Relaxed point defects in CdSn2In2S6Se2 (Imm2)

Each is one defect in a periodic cell, named by the atoms that it adds and removes. Nearby atoms may have rearranged, and its site needn't be the most stable one. Unless it was free, the lattice is the bulk crystal's, which may come from another functional.

One interstitial Ag atom (AgCd4In8S24Se8Sn8), relaxed in r2SCAN+rVV10 with the lattice free:
53
Lattice="7.6364 -7.6132 0 -7.6364 -7.6132 0 0 22.8395 -10.846" pbc="T T T"
Sn -1.976 11.427 -9.503
Sn 1.979 11.427 -9.503
S 0.001 5.551 -9.371
Se -3.797 9.46 -9.353
Se 3.8 9.46 -9.353
S 0.001 9.666 -9.401
Sn -5.631 11.427 -9.423
Sn 5.633 11.427 -9.423
S 0.001 13.188 -9.401
Se -3.797 13.395 -9.353
Se 3.8 13.395 -9.353
S 0.001 17.304 -9.37
S -1.734 3.814 -6.861
S 1.737 3.814 -6.861
S -1.716 11.427 -6.907
S 1.718 11.427 -6.907
In 0.001 9.406 -6.783
In 0.001 13.448 -6.783
In 0.001 1.818 -6.69
In 0.001 5.81 -6.69
S -5.768 7.638 -6.656
S -1.865 7.603 -6.656
S 1.868 7.603 -6.656
S 5.771 7.638 -6.656
Cd -3.844 3.814 -5.494
Cd 3.846 3.814 -5.494
Se 0.001 -5.733 -4.056
Se 0.001 -1.865 -4.056
Sn -5.761 -0.052 -4.119
Sn 5.763 -0.052 -4.119
Sn -1.873 0.067 -4.119
Sn 1.876 0.067 -4.119
Se 0.001 1.984 -3.955
Se 0.001 5.645 -3.955
S -3.797 -1.762 -3.939
S 3.8 -1.762 -3.939
S -3.837 1.777 -3.939
S 3.84 1.777 -3.939
Ag 0.001 -3.799 -2.311
S -2.064 -7.56 -1.492
S 2.067 -7.56 -1.492
S -2.064 -0.038 -1.491
S 2.067 -0.038 -1.491
In -3.912 -5.664 -1.234
In 3.915 -5.664 -1.234
S -5.707 -3.799 -1.198
S 5.71 -3.799 -1.198
In -3.912 -1.935 -1.234
In 3.915 -1.935 -1.234
S -2.103 -3.799 -1.129
S 2.106 -3.799 -1.129
Cd 0.001 -7.584 -0.05
Cd 0.001 -0.014 -0.05
